Relaxed point defects in Si11Ge2 (Pnma)

Each is one defect in a periodic cell, named by the atoms that it adds and removes. Nearby atoms may have rearranged, and its site needn't be the most stable one. Unless it was free, the lattice is the bulk crystal's, which may come from another functional.

One interstitial Si atom (Ge24Si133, charge +2), loosely relaxed in r2SCAN:
157
Lattice="0 -11.6124 0 -11.693 0 0 0 0 -23.7999" pbc="T T T"
Ge -0.643 -10.634 -23.521
Ge -0.658 -6.761 -23.509
Ge -0.647 -2.885 -23.531
Si -7.714 -10.63 -23.233
Si -7.7 -6.768 -23.236
Si -7.712 -2.888 -23.226
Si -8.99 -8.693 -22.827
Si -8.983 -4.833 -22.838
Si -8.995 -0.95 -22.836
Si -4.563 -8.7 -22.135
Si -4.57 -4.829 -22.137
Si -4.599 -0.954 -22.145
Si -5.878 -10.622 -21.734
Si -5.867 -6.763 -21.736
Si -5.873 -2.9 -21.732
Si -1.289 -10.604 -21.171
Si -1.329 -6.76 -21.188
Si -1.332 -2.911 -21.2
Si -2.622 -8.688 -20.756
Si -2.63 -4.834 -20.758
Si -2.624 -0.943 -20.762
Si -9.664 -8.676 -20.606
Si -9.643 -4.905 -20.622
Si -9.669 -0.929 -20.61
Si -10.887 -10.596 -20.004
Ge -10.969 -6.774 -19.958
Ge -10.889 -2.946 -20.019
Si -6.636 -10.628 -19.495
Si -6.616 -6.767 -19.494
Si -6.642 -2.896 -19.5
Si -7.892 -8.69 -19.08
Si -7.891 -4.836 -19.083
Si -7.89 -0.952 -19.082
Ge -0.645 -0.963 -18.792
Si -3.421 -8.689 -18.545
Si -3.422 -4.833 -18.542
Si -3.514 -0.954 -18.531
Si -4.755 -10.597 -18.13
Si -4.73 -6.76 -18.138
Si -4.758 -2.924 -18.132
Si -10.567 -10.608 -17.597
Si -10.589 -6.759 -17.568
Si -10.561 -2.903 -17.563
Si -9.256 -8.669 -17.163
Si -9.256 -4.852 -17.163
Si -9.261 -0.947 -17.173
Si -2.066 -8.684 -16.626
Si -2.062 -4.83 -16.622
Si -2.101 -0.948 -16.569
Si -0.788 -10.611 -16.218
Si -0.787 -6.759 -16.215
Si -0.793 -2.904 -16.209
Ge -5.124 -10.611 -15.736
Ge -5.108 -6.758 -15.744
Ge -5.128 -2.907 -15.737
Si -3.847 -8.689 -15.107
Si -3.847 -4.826 -15.108
Si -3.919 -0.954 -15.079
Si -8.482 -8.689 -14.939
Si -8.482 -4.828 -14.94
Si -8.483 -0.949 -14.942
Si -7.197 -10.625 -14.532
Si -7.182 -6.76 -14.536
Si -7.2 -2.891 -14.532
Si -0.031 -10.635 -13.966
Si -0.046 -6.76 -13.972
Si -0.032 -2.883 -13.96
Si -10.433 -8.691 -13.581
Si -10.434 -4.83 -13.582
Si -10.425 -0.953 -13.573
Si -3.166 -8.693 -12.893
Si -3.167 -4.826 -12.893
Si -3.165 -0.952 -12.885
Si -1.888 -10.628 -12.492
Si -1.888 -6.76 -12.485
Si -1.89 -2.892 -12.49
Ge -6.519 -10.631 -12.208
Ge -6.517 -6.761 -12.209
Ge -6.52 -2.889 -12.208
Ge -5.171 -8.696 -11.588
Ge -5.172 -4.824 -11.588
Ge -5.176 -0.954 -11.583
Si -9.802 -8.698 -11.31
Si -9.803 -4.824 -11.31
Si -9.797 -0.955 -11.302
Si -8.521 -10.632 -10.901
Si -8.524 -6.762 -10.908
Si -8.523 -2.893 -10.902
Si -1.253 -10.633 -10.219
Si -1.254 -6.761 -10.217
Si -1.254 -2.891 -10.219
Si -11.647 -8.697 -9.828
Si -11.647 -4.827 -9.826
Si -11.647 -0.957 -9.827
Si -4.498 -8.698 -9.264
Si -4.499 -4.828 -9.264
Si -4.497 -0.957 -9.26
Si -3.208 -10.634 -8.86
Si -3.207 -6.764 -8.859
Si -3.209 -2.895 -8.859
Si -7.833 -10.632 -8.686
Si -7.835 -6.762 -8.691
Si -7.832 -2.892 -8.687
Ge -6.574 -8.695 -8.068
Ge -6.575 -4.827 -8.067
Ge -6.573 -0.955 -8.065
Si -10.888 -8.7 -7.587
Si -10.888 -4.828 -7.585
Si -10.887 -0.958 -7.586
Si -9.627 -10.636 -7.185
Si -9.626 -6.765 -7.186
Si -9.626 -2.894 -7.185
Si -2.404 -10.635 -6.646
Si -2.405 -6.762 -6.645
Si -2.404 -2.891 -6.645
Si -1.099 -8.699 -6.254
Si -1.099 -4.827 -6.25
Si -1.098 -0.957 -6.252
Si -6.941 -8.697 -5.669
Si -6.943 -4.829 -5.669
Si -6.941 -0.955 -5.666
Si -8.247 -10.631 -5.278
Si -8.249 -6.763 -5.276
Si -8.245 -2.891 -5.277
Si -3.77 -10.638 -4.728
Si -3.774 -6.765 -4.73
Si -3.772 -2.897 -4.729
Si -5.034 -8.702 -4.336
Si -5.037 -4.829 -4.334
Si -5.034 -0.96 -4.332
Ge -0.719 -8.698 -3.857
Ge -0.718 -4.831 -3.854
Ge -0.717 -0.958 -3.856
Si -1.972 -10.635 -3.227
Si -1.978 -6.765 -3.23
Si -1.973 -2.895 -3.23
Si -9.04 -10.633 -3.062
Si -9.042 -6.767 -3.059
Si -9.041 -2.895 -3.062
Si -10.336 -8.7 -2.659
Si -10.332 -4.828 -2.658
Si -10.329 -0.957 -2.668
Si -5.783 -8.702 -2.095
Si -5.788 -4.828 -2.092
Si -5.789 -0.958 -2.089
Si -7.087 -10.634 -1.703
Si -7.083 -6.766 -1.707
Si -7.09 -2.891 -1.7
Si -2.663 -10.633 -1.009
Si -2.662 -6.763 -1.015
Si -2.666 -2.897 -1.014
Si -3.94 -8.697 -0.606
Si -3.943 -4.83 -0.606
Si -3.936 -0.957 -0.607
Ge -10.996 -8.688 -0.329
Ge -10.997 -4.831 -0.33
Ge -10.993 -0.952 -0.344

One interstitial Si atom (Ge24Si133, charge -2), relaxed in r2SCAN:
157
Lattice="0 -11.6124 0 -11.693 0 0 0 0 -23.7999" pbc="T T T"
Ge -0.662 -6.799 -23.501
Ge -0.662 -2.924 -23.516
Ge -0.679 -10.646 -23.436
Si -7.712 -10.652 -23.219
Si -7.708 -6.768 -23.239
Si -7.725 -2.925 -23.233
Si -8.977 -8.694 -22.848
Si -9.009 -4.848 -22.82
Si -8.986 -0.981 -22.841
Si -4.57 -8.722 -22.121
Si -4.573 -4.848 -22.131
Si -4.578 -1.006 -22.139
Si -5.868 -10.665 -21.734
Si -5.876 -6.778 -21.736
Si -5.894 -2.922 -21.74
Si -1.341 -6.786 -21.174
Si -1.343 -2.921 -21.195
Si -1.332 -10.654 -21.043
Si -2.624 -4.849 -20.77
Si -2.627 -8.712 -20.745
Si -2.616 -0.994 -20.733
Si -9.625 -8.602 -20.633
Si -9.708 -4.801 -20.605
Si -9.646 -0.98 -20.623
Ge -10.795 -10.585 -20.077
Ge -10.959 -6.734 -19.972
Ge -10.985 -2.856 -19.968
Si -6.658 -10.635 -19.501
Si -6.623 -6.751 -19.489
Si -6.638 -2.916 -19.497
Si -7.883 -8.676 -19.089
Si -7.92 -4.831 -19.092
Si -7.889 -0.976 -19.086
Si -1.144 -0.111 -18.703
Si -3.433 -8.706 -18.536
Si -3.411 -4.837 -18.542
Si -3.524 -0.925 -18.54
Si -4.783 -10.614 -18.137
Si -4.725 -6.758 -18.145
Si -4.746 -2.922 -18.143
Si -10.574 -10.654 -17.616
Si -10.589 -6.772 -17.567
Si -10.615 -2.887 -17.577
Si -9.27 -8.703 -17.182
Si -9.3 -4.832 -17.173
Si -9.281 -0.974 -17.184
Si -2.076 -8.715 -16.622
Si -2.054 -4.851 -16.616
Si -2.068 -1.029 -16.582
Si -0.821 -10.66 -16.309
Si -0.801 -6.791 -16.225
Si -0.791 -2.939 -16.186
Ge -5.133 -10.631 -15.737
Ge -5.118 -6.77 -15.747
Ge -5.138 -2.922 -15.749
Si -3.858 -8.702 -15.112
Si -3.852 -4.84 -15.117
Si -3.9 -0.979 -15.118
Si -8.486 -8.7 -14.959
Si -8.502 -4.842 -14.955
Si -8.493 -0.966 -14.962
Si -7.2 -6.774 -14.551
Si -7.212 -2.914 -14.551
Si -7.211 -10.645 -14.543
Si -0.055 -10.628 -14.019
Si -0.045 -6.784 -13.985
Si -0.036 -2.919 -13.956
Si -10.426 -8.713 -13.591
Si -10.434 -4.855 -13.574
Si -10.448 -0.96 -13.598
Si -3.163 -8.715 -12.902
Si -3.163 -4.841 -12.902
Si -3.17 -0.967 -12.911
Si -1.882 -10.656 -12.508
Si -1.889 -6.783 -12.499
Si -1.892 -2.906 -12.496
Ge -6.53 -10.646 -12.222
Ge -6.526 -6.778 -12.223
Ge -6.525 -2.909 -12.226
Ge -5.17 -8.716 -11.6
Ge -5.168 -4.846 -11.598
Ge -5.172 -0.971 -11.604
Si -9.798 -8.714 -11.324
Si -9.798 -4.855 -11.311
Si -9.805 -0.974 -11.332
Si -8.529 -10.654 -10.915
Si -8.524 -6.791 -10.901
Si -8.528 -2.914 -10.915
Si -1.262 -10.655 -10.236
Si -1.257 -6.783 -10.229
Si -1.258 -2.905 -10.228
Si -11.646 -8.72 -9.84
Si -11.647 -4.847 -9.833
Si -11.643 -0.974 -9.84
Si -4.496 -8.717 -9.274
Si -4.493 -4.841 -9.272
Si -4.501 -0.973 -9.276
Si -3.203 -10.654 -8.867
Si -3.207 -6.785 -8.863
Si -3.206 -2.908 -8.859
Si -7.837 -10.654 -8.7
Si -7.824 -6.786 -8.694
Si -7.834 -2.913 -8.701
Ge -6.569 -8.724 -8.067
Ge -6.567 -4.844 -8.069
Ge -6.577 -0.976 -8.072
Si -10.89 -8.722 -7.596
Si -10.887 -4.85 -7.591
Si -10.887 -0.977 -7.597
Si -9.621 -10.657 -7.187
Si -9.619 -6.789 -7.193
Si -9.62 -2.915 -7.19
Si -2.408 -10.651 -6.647
Si -2.401 -6.782 -6.649
Si -2.399 -2.91 -6.649
Si -1.093 -0.973 -6.251
Si -1.096 -8.72 -6.25
Si -1.093 -4.85 -6.249
Si -6.938 -8.724 -5.67
Si -6.937 -4.847 -5.673
Si -6.943 -0.98 -5.676
Si -8.249 -10.658 -5.271
Si -8.243 -6.786 -5.28
Si -8.248 -2.915 -5.273
Si -3.769 -10.661 -4.723
Si -3.771 -6.789 -4.734
Si -3.771 -2.914 -4.74
Si -5.035 -8.723 -4.328
Si -5.032 -4.848 -4.338
Si -5.041 -0.981 -4.334
Ge -0.717 -0.98 -3.85
Ge -0.72 -8.726 -3.849
Ge -0.722 -4.851 -3.849
Si -1.983 -10.663 -3.211
Si -1.983 -6.789 -3.224
Si -1.985 -2.911 -3.228
Si -9.045 -10.66 -3.052
Si -9.042 -6.79 -3.067
Si -9.045 -2.918 -3.056
Si -10.333 -4.856 -2.654
Si -10.333 -8.718 -2.65
Si -10.337 -0.98 -2.637
Si -5.785 -8.72 -2.086
Si -5.78 -4.846 -2.098
Si -5.787 -0.974 -2.094
Si -7.092 -10.651 -1.693
Si -7.084 -6.775 -1.708
Si -7.087 -2.914 -1.699
Si -2.664 -10.666 -0.997
Si -2.669 -6.793 -1.006
Si -2.667 -2.914 -1.014
Si -3.944 -8.726 -0.597
Si -3.939 -4.848 -0.602
Si -3.951 -0.979 -0.614
Ge -11.001 -8.739 -0.323
Ge -11.009 -4.863 -0.332
Ge -11.016 -0.965 -0.313

One interstitial Si atom (Ge24Si133, charge +1, atomic moments summing to 0.4 μB), relaxed in r2SCAN:
157
Lattice="0 -11.6124 0 -11.693 0 0 0 0 -23.7999" pbc="T T T"
Ge -0.66 -10.624 -23.526
Ge -0.665 -6.762 -23.508
Ge -0.663 -2.888 -23.532
Si -7.72 -10.631 -23.229
Si -7.712 -6.768 -23.232
Si -7.722 -2.891 -23.221
Si -8.999 -8.694 -22.825
Si -8.995 -4.832 -22.832
Si -9.004 -0.95 -22.83
Si -4.571 -8.705 -22.132
Si -4.58 -4.828 -22.134
Si -4.584 -0.957 -22.146
Si -5.879 -10.634 -21.739
Si -5.872 -6.765 -21.737
Si -5.878 -2.891 -21.738
Si -1.293 -10.609 -21.184
Si -1.333 -6.758 -21.184
Si -1.339 -2.902 -21.207
Si -2.619 -8.691 -20.765
Si -2.631 -4.828 -20.768
Si -2.606 -0.939 -20.757
Si -9.666 -8.682 -20.6
Si -9.647 -4.891 -20.611
Si -9.683 -0.929 -20.604
Si -10.905 -10.594 -20.012
Ge -10.966 -6.771 -19.959
Ge -10.913 -2.944 -20.016
Si -6.632 -10.632 -19.496
Si -6.614 -6.765 -19.492
Si -6.638 -2.893 -19.501
Si -7.887 -8.69 -19.08
Si -7.888 -4.834 -19.076
Si -7.897 -0.953 -19.084
Ge -0.606 -0.933 -18.753
Si -3.411 -8.692 -18.546
Si -3.412 -4.827 -18.544
Si -3.483 -0.951 -18.543
Si -4.743 -10.606 -18.135
Si -4.72 -6.759 -18.143
Si -4.746 -2.912 -18.138
Si -10.575 -10.621 -17.59
Si -10.583 -6.757 -17.565
Si -10.577 -2.891 -17.559
Si -9.262 -8.675 -17.171
Si -9.265 -4.842 -17.163
Si -9.265 -0.951 -17.169
Si -2.059 -8.687 -16.621
Si -2.056 -4.828 -16.617
Si -2.064 -0.955 -16.567
Si -0.78 -10.611 -16.199
Si -0.786 -6.759 -16.216
Si -0.783 -2.91 -16.182
Ge -5.121 -10.611 -15.741
Ge -5.108 -6.757 -15.747
Ge -5.121 -2.903 -15.743
Si -3.847 -8.688 -15.111
Si -3.847 -4.826 -15.111
Si -3.902 -0.951 -15.099
Si -8.482 -8.691 -14.947
Si -8.48 -4.828 -14.945
Si -8.476 -0.951 -14.945
Si -7.193 -10.625 -14.535
Si -7.183 -6.761 -14.54
Si -7.194 -2.893 -14.537
Si -0.025 -10.627 -13.959
Si -0.039 -6.761 -13.974
Si -0.026 -2.897 -13.946
Si -10.424 -8.689 -13.577
Si -10.423 -4.835 -13.574
Si -10.423 -0.955 -13.576
Si -3.162 -8.694 -12.896
Si -3.163 -4.826 -12.896
Si -3.163 -0.954 -12.898
Si -1.885 -10.631 -12.492
Si -1.883 -6.761 -12.488
Si -1.886 -2.892 -12.486
Ge -6.516 -10.63 -12.211
Ge -6.514 -6.762 -12.213
Ge -6.517 -2.892 -12.213
Ge -5.166 -8.695 -11.59
Ge -5.168 -4.826 -11.59
Ge -5.171 -0.955 -11.591
Si -9.796 -8.697 -11.308
Si -9.795 -4.83 -11.306
Si -9.795 -0.956 -11.307
Si -8.519 -10.634 -10.903
Si -8.516 -6.765 -10.902
Si -8.519 -2.894 -10.903
Si -1.252 -10.634 -10.222
Si -1.252 -6.762 -10.219
Si -1.254 -2.891 -10.217
Si -11.644 -8.698 -9.828
Si -11.644 -4.828 -9.827
Si -11.645 -0.957 -9.828
Si -4.495 -8.7 -9.266
Si -4.496 -4.829 -9.265
Si -4.496 -0.957 -9.265
Si -3.204 -10.636 -8.861
Si -3.205 -6.765 -8.859
Si -3.206 -2.894 -8.858
Si -7.832 -10.632 -8.688
Si -7.829 -6.764 -8.688
Si -7.831 -2.892 -8.688
Ge -6.569 -8.698 -8.064
Ge -6.571 -4.827 -8.065
Ge -6.573 -0.954 -8.068
Si -10.889 -8.7 -7.587
Si -10.888 -4.829 -7.586
Si -10.887 -0.959 -7.587
Si -9.625 -10.636 -7.186
Si -9.624 -6.766 -7.187
Si -9.624 -2.895 -7.185
Si -2.404 -10.635 -6.647
Si -2.405 -6.763 -6.645
Si -2.404 -2.892 -6.646
Si -1.099 -8.699 -6.25
Si -1.097 -0.957 -6.251
Si -1.098 -4.829 -6.249
Si -6.941 -8.698 -5.668
Si -6.942 -4.826 -5.669
Si -6.944 -0.956 -5.671
Si -8.249 -10.632 -5.276
Si -8.248 -6.762 -5.277
Si -8.248 -2.891 -5.275
Si -3.775 -10.64 -4.734
Si -3.775 -6.766 -4.73
Si -3.777 -2.896 -4.734
Si -5.036 -8.703 -4.333
Si -5.04 -4.829 -4.331
Si -5.04 -0.961 -4.336
Ge -0.722 -8.698 -3.853
Ge -0.721 -4.829 -3.852
Ge -0.721 -0.958 -3.854
Si -1.981 -10.636 -3.23
Si -1.982 -6.764 -3.227
Si -1.982 -2.893 -3.232
Si -9.046 -10.634 -3.061
Si -9.043 -6.765 -3.062
Si -9.046 -2.895 -3.06
Si -10.336 -8.696 -2.657
Si -10.336 -4.83 -2.655
Si -10.335 -0.957 -2.659
Si -5.79 -8.702 -2.092
Si -5.794 -4.828 -2.089
Si -5.796 -0.959 -2.096
Si -7.094 -10.635 -1.701
Si -7.089 -6.766 -1.703
Si -7.097 -2.891 -1.696
Si -2.675 -10.638 -1.017
Si -2.671 -6.765 -1.012
Si -2.677 -2.893 -1.021
Si -3.947 -8.7 -0.604
Si -3.948 -4.828 -0.604
Si -3.953 -0.957 -0.613
Ge -11.002 -8.689 -0.331
Ge -11.008 -4.83 -0.33
Ge -11.007 -0.949 -0.337

One interstitial Si atom (Ge24Si133, charge -1, atomic moments summing to 0.3 μB), relaxed in r2SCAN:
157
Lattice="0 -11.6124 0 -11.693 0 0 0 0 -23.7999" pbc="T T T"
Ge -0.661 -6.796 -23.503
Ge -0.66 -2.92 -23.513
Ge -0.674 -10.655 -23.445
Si -7.714 -10.65 -23.221
Si -7.709 -6.766 -23.241
Si -7.719 -2.92 -23.235
Si -8.98 -8.693 -22.85
Si -9.006 -4.845 -22.819
Si -8.986 -0.981 -22.841
Si -4.574 -8.717 -22.122
Si -4.576 -4.846 -22.13
Si -4.58 -0.991 -22.132
Si -5.874 -10.656 -21.732
Si -5.878 -6.777 -21.736
Si -5.888 -2.916 -21.738
Si -1.343 -6.786 -21.178
Si -1.337 -2.923 -21.191
Si -1.329 -10.646 -21.053
Si -2.624 -4.849 -20.769
Si -2.631 -8.71 -20.747
Si -2.616 -0.998 -20.737
Si -9.628 -8.602 -20.635
Si -9.706 -4.808 -20.607
Si -9.648 -0.982 -20.625
Ge -10.793 -10.586 -20.079
Ge -10.963 -6.736 -19.975
Ge -10.976 -2.865 -19.971
Si -6.66 -10.633 -19.498
Si -6.621 -6.753 -19.487
Si -6.637 -2.916 -19.496
Si -7.888 -8.677 -19.088
Si -7.919 -4.833 -19.095
Si -7.89 -0.976 -19.088
Si -1.15 -0.075 -18.7
Si -3.431 -8.71 -18.537
Si -3.408 -4.841 -18.543
Si -3.519 -0.933 -18.535
Si -4.781 -10.616 -18.139
Si -4.723 -6.761 -18.146
Si -4.746 -2.93 -18.142
Si -10.575 -10.656 -17.62
Si -10.593 -6.768 -17.573
Si -10.611 -2.891 -17.581
Si -9.281 -8.699 -17.186
Si -9.296 -4.832 -17.177
Si -9.282 -0.975 -17.186
Si -2.079 -8.707 -16.621
Si -2.056 -4.853 -16.616
Si -2.067 -1.034 -16.589
Si -0.825 -10.65 -16.298
Si -0.8 -6.787 -16.224
Si -0.787 -2.943 -16.192
Ge -5.124 -6.77 -15.75
Ge -5.13 -10.629 -15.739
Ge -5.133 -2.919 -15.747
Si -3.863 -8.698 -15.113
Si -3.855 -4.843 -15.12
Si -3.895 -0.972 -15.119
Si -8.49 -8.704 -14.964
Si -8.497 -4.843 -14.96
Si -8.49 -0.969 -14.964
Si -7.201 -6.775 -14.55
Si -7.207 -10.644 -14.545
Si -7.206 -2.912 -14.547
Si -0.048 -10.645 -14.014
Si -0.043 -6.784 -13.984
Si -0.034 -2.922 -13.96
Si -10.432 -8.718 -13.594
Si -10.43 -4.855 -13.576
Si -10.441 -0.97 -13.597
Si -3.167 -8.716 -12.904
Si -3.165 -4.846 -12.906
Si -3.17 -0.971 -12.913
Si -1.883 -10.655 -12.51
Si -1.887 -6.785 -12.498
Si -1.892 -2.91 -12.497
Ge -6.527 -10.65 -12.222
Ge -6.522 -6.782 -12.224
Ge -6.523 -2.912 -12.223
Ge -5.171 -8.719 -11.597
Ge -5.17 -4.847 -11.599
Ge -5.173 -0.974 -11.602
Si -9.8 -8.718 -11.324
Si -9.796 -4.855 -11.312
Si -9.804 -0.976 -11.327
Si -8.526 -10.656 -10.91
Si -8.519 -6.791 -10.904
Si -8.524 -2.914 -10.911
Si -1.259 -10.655 -10.236
Si -1.255 -6.783 -10.228
Si -1.257 -2.91 -10.228
Si -11.646 -8.721 -9.838
Si -11.645 -4.848 -9.832
Si -11.645 -0.976 -9.837
Si -4.497 -8.72 -9.272
Si -4.496 -4.846 -9.273
Si -4.5 -0.975 -9.275
Si -3.203 -10.656 -8.865
Si -3.206 -6.786 -8.863
Si -3.206 -2.911 -8.861
Si -7.836 -10.654 -8.695
Si -7.827 -6.787 -8.693
Si -7.834 -2.912 -8.696
Ge -6.569 -8.723 -8.065
Ge -6.571 -4.845 -8.07
Ge -6.574 -0.976 -8.07
Si -10.891 -8.722 -7.594
Si -10.889 -4.85 -7.589
Si -10.888 -0.978 -7.593
Si -9.623 -10.657 -7.186
Si -9.621 -6.788 -7.191
Si -9.623 -2.915 -7.188
Si -2.407 -10.654 -6.647
Si -2.402 -6.783 -6.649
Si -2.401 -2.909 -6.649
Si -1.097 -8.72 -6.25
Si -1.097 -4.848 -6.247
Si -1.094 -0.974 -6.249
Si -6.939 -8.722 -5.668
Si -6.941 -4.847 -5.672
Si -6.943 -0.977 -5.672
Si -8.251 -10.656 -5.271
Si -8.246 -6.785 -5.278
Si -8.249 -2.912 -5.273
Si -3.769 -10.659 -4.726
Si -3.771 -6.787 -4.734
Si -3.771 -2.913 -4.738
Si -5.034 -8.723 -4.33
Si -5.033 -4.847 -4.339
Si -5.04 -0.979 -4.333
Ge -0.721 -8.723 -3.85
Ge -0.722 -4.85 -3.849
Ge -0.72 -0.978 -3.849
Si -1.982 -10.659 -3.213
Si -1.983 -6.787 -3.224
Si -1.984 -2.912 -3.227
Si -9.046 -10.658 -3.053
Si -9.043 -6.79 -3.064
Si -9.045 -2.917 -3.056
Si -10.334 -4.855 -2.651
Si -10.337 -8.719 -2.647
Si -10.338 -0.979 -2.641
Si -5.786 -8.719 -2.087
Si -5.779 -4.845 -2.099
Si -5.787 -0.974 -2.09
Si -7.091 -10.651 -1.693
Si -7.083 -6.774 -1.709
Si -7.086 -2.914 -1.702
Si -2.662 -10.662 -0.996
Si -2.668 -6.79 -1.007
Si -2.667 -2.913 -1.011
Si -3.945 -8.724 -0.596
Si -3.942 -4.848 -0.601
Si -3.949 -0.977 -0.604
Ge -11.006 -8.737 -0.32
Ge -11.008 -4.858 -0.329
Ge -11.013 -0.969 -0.317
